Relaxed structures from a DFT study of gaseous OEt; name: ethoxyl radical

They can include metastable forms and fragments. An ion may have rearranged or come apart. Learned potentials proposed many of the starting structures.

The cation of the molecule with SMILES CC[O] (2 C, 5 H and 1 O atoms, charge +1, singlet), relaxed in ωB97X-D3(BJ):
8
pbc="F F F"
C -0.941 -0.064 0.103
C 0.484 -0.122 -0.164
O 1.259 0.736 0.341
H -1.243 -1.034 0.522
H -1.458 -0.003 -0.866
H -1.215 0.762 0.757
H 0.911 -0.901 -0.803
H 2.203 0.626 0.111
